Relaxed structures from a DFT study of AlMe2(OiPr) adsorbed on β-Si3N4(0001) with 6.0 NH2 and 6.0 NH per nm²

They can include metastable forms and reference structures, such as a clean host or a free molecule. Learned potentials proposed many of the starting structures, and made any amorphous part.

A slab (AlC5H58N69OSi45), relaxed in r2SCAN+rVV10 with the first 60 atoms held:
179
Lattice="13.1581 0 0 -6.5791 11.3953 0 0 0 33" pbc="T T F"
H 10.907 0.976 5
H 6.859 1.361 5
H 1.971 1.461 5
H 4.328 4.775 5
H 0.28 5.159 5
H 8.55 5.26 5
H -2.251 8.573 5
H 6.859 8.957 5
H 1.971 9.058 5
H 4.546 1.866 5.36
H -0.657 2.727 5.36
H 9.268 3.005 5.359
H -2.033 5.664 5.36
H 5.922 6.525 5.36
H 2.689 6.803 5.359
H 4.546 9.463 5.36
H -0.657 10.323 5.36
H -3.89 10.602 5.359
N 8.772 0 6.197
Si 10.487 0.212 6.197
Si 7.731 1.379 6.197
Si 1.52 2.207 6.197
N -0.203 2.392 6.197
N 4.609 2.426 6.197
N 8.752 2.779 6.197
N 2.193 3.798 6.197
Si 3.908 4.011 6.197
Si 1.152 5.177 6.197
Si 8.099 6.006 6.197
N -1.97 6.225 6.197
N 6.376 6.191 6.197
N 2.173 6.577 6.197
N -4.386 7.597 6.197
Si -2.672 7.809 6.197
Si 7.731 8.975 6.197
Si 1.52 9.804 6.197
N -0.203 9.989 6.197
N 4.609 10.023 6.197
N -4.406 10.375 6.197
N 4.386 0 7.649
N 10.985 1.02 7.649
N 1.97 1.372 7.649
N 6.782 1.406 7.649
Si 5.059 1.591 7.649
Si -1.152 2.42 7.649
Si 9.251 3.586 7.649
N -2.193 3.799 7.649
N 4.406 4.818 7.649
N 0.203 5.205 7.649
N 8.549 5.171 7.649
Si -1.52 5.389 7.649
Si 5.427 6.218 7.649
Si 2.672 7.384 7.649
N 4.386 7.597 7.649
N -2.173 8.617 7.649
N 1.97 8.969 7.649
N 6.782 9.003 7.649
Si 5.059 9.188 7.649
Si -1.152 10.017 7.649
Si -3.908 11.183 7.649
N 8.771 0 9.126
Si 10.491 0.202 9.101
Si 7.737 1.389 9.104
Si 1.504 2.205 9.108
N -0.22 2.39 9.093
N 4.621 2.414 9.101
N 8.756 2.792 9.093
N 2.194 3.796 9.123
Si 3.91 3.997 9.093
Si 1.155 5.182 9.102
Si 8.087 6.007 9.101
N -1.962 6.211 9.095
N 6.361 6.191 9.093
N 2.183 6.586 9.1
N -4.385 7.598 9.128
Si -2.664 7.796 9.102
Si 7.742 8.99 9.101
Si 1.506 9.806 9.102
N -0.22 9.987 9.097
N 4.617 10.012 9.093
N -4.397 10.394 9.099
N 4.4 4.813 10.546
Si 5.415 6.215 10.547
N 10.985 1.002 10.553
N 1.95 1.385 10.566
N 6.799 1.411 10.561
Si 5.082 1.587 10.563
Si -1.167 2.409 10.552
Si 9.242 3.6 10.555
N 10.958 3.797 10.642
N 0.214 5.197 10.552
N 8.523 5.172 10.555
Si -1.504 5.38 10.555
Si 2.669 7.403 10.553
N 4.389 7.604 10.645
N -2.171 8.598 10.557
N 1.963 8.982 10.56
N 6.798 9.015 10.555
Si 5.08 9.19 10.551
Si -1.168 10.003 10.557
Si -3.917 11.211 10.565
N 4.386 0.003 10.66
N -0.169 2.412 11.928
N 4.596 2.478 11.943
N 8.747 2.728 11.938
N -2.018 6.248 11.934
N 6.416 6.23 11.942
N 2.158 6.527 11.929
N -0.161 10.004 11.941
N 4.571 10.056 11.934
N -4.406 10.324 11.942
Si 10.484 0.235 12.024
Si 7.723 1.365 12.031
Si 3.864 4.007 11.977
Si 1.127 5.163 12.031
Si 8.12 6.004 12.021
Si -2.684 7.819 12.02
Si 7.728 8.963 12.017
Si 1.534 9.817 12.016
Si 1.519 2.202 12.054
N 8.781 0 12.178
N 2.184 3.803 12.165
N 8.767 7.595 12.176
H 9.495 2.704 12.63
H -2.419 5.617 12.627
H 6.125 6.975 12.58
H -3.654 10.281 12.629
H -0.493 10.692 12.617
H 4.35 1.885 12.732
H -0.533 3.029 12.65
H 4.255 9.416 12.656
H 2.401 7.019 12.78
H 5.431 5.109 13.223
N 10.922 1.118 13.436
N 6.758 1.258 13.449
N 4.457 4.849 13.438
N 0.16 5.123 13.442
N 8.667 5.17 13.426
N -2.256 8.718 13.426
N 6.721 8.88 13.426
N 1.916 1.429 13.512
H 3.974 5.747 13.478
N 2.014 8.965 13.464
H 1.795 0.433 13.591
H 11.897 1.3 13.624
H 8.346 4.221 13.553
H -0.534 5.838 13.594
H -1.288 8.954 13.578
H 6.123 9.674 13.608
H 6.074 1.944 13.741
H 1.343 8.297 13.825
H 2.648 1.786 14.12
H 2.279 9.585 14.218
H 7.229 0.864 14.25
H 10.416 0.887 14.278
H 0.623 4.841 14.294
H 8.564 5.692 14.287
H -2.715 8.442 14.283
H 7.219 8.612 14.264
H -1.854 11.271 14.591
O 4.328 2.402 15.036
Al 4.358 4.153 15.295
H -3.346 11.337 15.541
C 4.319 0.065 15.585
H 2.371 5.842 15.586
H 6.919 4.217 15.701
H 1.843 4.178 15.863
H 6.241 5.829 15.899
C 4.671 1.471 16.048
C 2.67 4.88 16.022
C 6.058 4.766 16.099
H 5.762 1.518 16.217
H -1.862 10.712 16.274
H 2.727 5.043 17.104
H 2.891 1.793 17.217
H 6.091 4.651 17.188
C 3.974 1.796 17.363
H 4.265 2.781 17.738
H 4.224 1.06 18.131

A slab (AlC5H58N69OSi45), relaxed in r2SCAN+rVV10 with the first 60 atoms held:
179
Lattice="13.1581 0 0 -6.5791 11.3953 0 0 0 33" pbc="T T F"
H 10.907 0.976 5
H 6.859 1.361 5
H 1.971 1.461 5
H 4.328 4.775 5
H 0.28 5.159 5
H 8.55 5.26 5
H -2.251 8.573 5
H 6.859 8.957 5
H 1.971 9.058 5
H 4.546 1.866 5.36
H -0.657 2.727 5.36
H 9.268 3.005 5.359
H -2.033 5.664 5.36
H 5.922 6.525 5.36
H 2.689 6.803 5.359
H 4.546 9.463 5.36
H -0.657 10.323 5.36
H -3.89 10.602 5.359
N 8.772 0 6.197
Si 10.487 0.212 6.197
Si 7.731 1.379 6.197
Si 1.52 2.207 6.197
N -0.203 2.392 6.197
N 4.609 2.426 6.197
N 8.752 2.779 6.197
N 2.193 3.798 6.197
Si 3.908 4.011 6.197
Si 1.152 5.177 6.197
Si 8.099 6.006 6.197
N -1.97 6.225 6.197
N 6.376 6.191 6.197
N 2.173 6.577 6.197
N -4.386 7.597 6.197
Si -2.672 7.809 6.197
Si 7.731 8.975 6.197
Si 1.52 9.804 6.197
N -0.203 9.989 6.197
N 4.609 10.023 6.197
N -4.406 10.375 6.197
N 4.386 0 7.649
N 10.985 1.02 7.649
N 1.97 1.372 7.649
N 6.782 1.406 7.649
Si 5.059 1.591 7.649
Si -1.152 2.42 7.649
Si 9.251 3.586 7.649
N -2.193 3.799 7.649
N 4.406 4.818 7.649
N 0.203 5.205 7.649
N 8.549 5.171 7.649
Si -1.52 5.389 7.649
Si 5.427 6.218 7.649
Si 2.672 7.384 7.649
N 4.386 7.597 7.649
N -2.173 8.617 7.649
N 1.97 8.969 7.649
N 6.782 9.003 7.649
Si 5.059 9.188 7.649
Si -1.152 10.017 7.649
Si -3.908 11.183 7.649
N 8.771 0 9.124
Si 10.491 0.203 9.101
Si 7.738 1.389 9.103
Si 1.504 2.206 9.106
N -0.22 2.392 9.093
N 4.62 2.415 9.101
N 8.757 2.792 9.094
N 2.194 3.797 9.123
Si 3.91 3.998 9.093
Si 1.155 5.183 9.102
Si 8.087 6.007 9.101
N -1.961 6.211 9.095
N 6.361 6.19 9.094
N 2.184 6.585 9.1
N -4.385 7.597 9.128
Si -2.664 7.796 9.102
Si 7.742 8.99 9.101
Si 1.507 9.806 9.102
N -0.219 9.986 9.097
N 4.617 10.012 9.094
N -4.397 10.393 9.098
N 4.402 4.81 10.548
Si 5.416 6.214 10.549
N 10.986 1.003 10.553
N 1.952 1.386 10.562
N 6.798 1.41 10.558
Si 5.082 1.585 10.562
Si -1.166 2.41 10.553
Si 9.242 3.6 10.556
N 10.959 3.799 10.646
N 0.213 5.198 10.553
N 8.524 5.173 10.556
Si -1.504 5.382 10.557
Si 2.67 7.403 10.553
N 4.39 7.603 10.645
N -2.172 8.6 10.557
N 1.964 8.981 10.559
N 6.798 9.013 10.554
Si 5.08 9.189 10.551
Si -1.167 10.004 10.557
Si -3.917 11.21 10.563
N 4.386 0.003 10.658
N -0.166 2.408 11.929
N 4.599 2.473 11.947
N 8.744 2.728 11.939
N 6.414 6.227 11.946
N -2.017 6.253 11.937
N 2.16 6.527 11.93
N -0.161 10.002 11.94
N 4.572 10.056 11.934
N -4.408 10.325 11.941
Si 10.483 0.234 12.022
Si 7.72 1.364 12.029
Si 1.522 2.202 12.048
Si 3.866 4.002 11.978
Si 1.129 5.163 12.03
Si 8.12 6.004 12.021
Si -2.686 7.824 12.021
Si 7.727 8.964 12.018
Si 1.533 9.818 12.015
N 8.781 0 12.171
N 2.186 3.803 12.161
N 8.767 7.595 12.176
H 9.492 2.701 12.63
H -2.421 5.621 12.627
H 6.123 6.971 12.583
H -3.659 10.285 12.63
H -0.491 10.691 12.618
H 4.351 1.869 12.726
H -0.528 3.028 12.651
H 4.256 9.416 12.656
H 2.402 7.021 12.78
H 5.43 5.096 13.241
N 10.919 1.119 13.435
N 6.762 1.232 13.448
N 4.456 4.832 13.448
N 0.161 5.121 13.441
N 8.67 5.173 13.427
N -2.262 8.73 13.43
N 6.721 8.88 13.426
N 1.936 1.436 13.505
H 3.97 5.729 13.497
N 2.015 8.967 13.464
H 1.808 0.443 13.606
H 11.894 1.302 13.624
H 8.352 4.222 13.556
H -0.536 5.832 13.593
H -1.291 8.963 13.573
H 6.123 9.674 13.609
H 6.065 1.887 13.777
H 1.342 8.302 13.825
H 2.671 1.796 14.104
H 7.262 0.845 14.235
H 2.28 9.589 14.216
H 10.411 0.889 14.276
H 0.619 4.831 14.294
H 8.571 5.698 14.286
H -2.7 8.418 14.285
H 7.22 8.613 14.264
O 4.389 2.367 15.104
Al 4.349 4.129 15.303
H -2.839 11.209 15.375
H 2.302 5.723 15.649
H 6.894 4.432 15.692
H 1.816 4.029 15.795
H 6.125 0.38 15.972
C 2.615 4.742 16.029
H 6.057 5.947 16.014
H 2.424 0.767 16.09
C 5.987 4.858 16.134
C 3.455 0.439 16.227
C 4.402 1.626 16.321
H 6.517 1.994 16.61
C 5.812 1.163 16.667
H 4.05 2.272 17.147
H 2.634 4.837 17.12
H -3.073 11.229 17.135
H 6.042 4.666 17.211
H 5.844 0.749 17.678
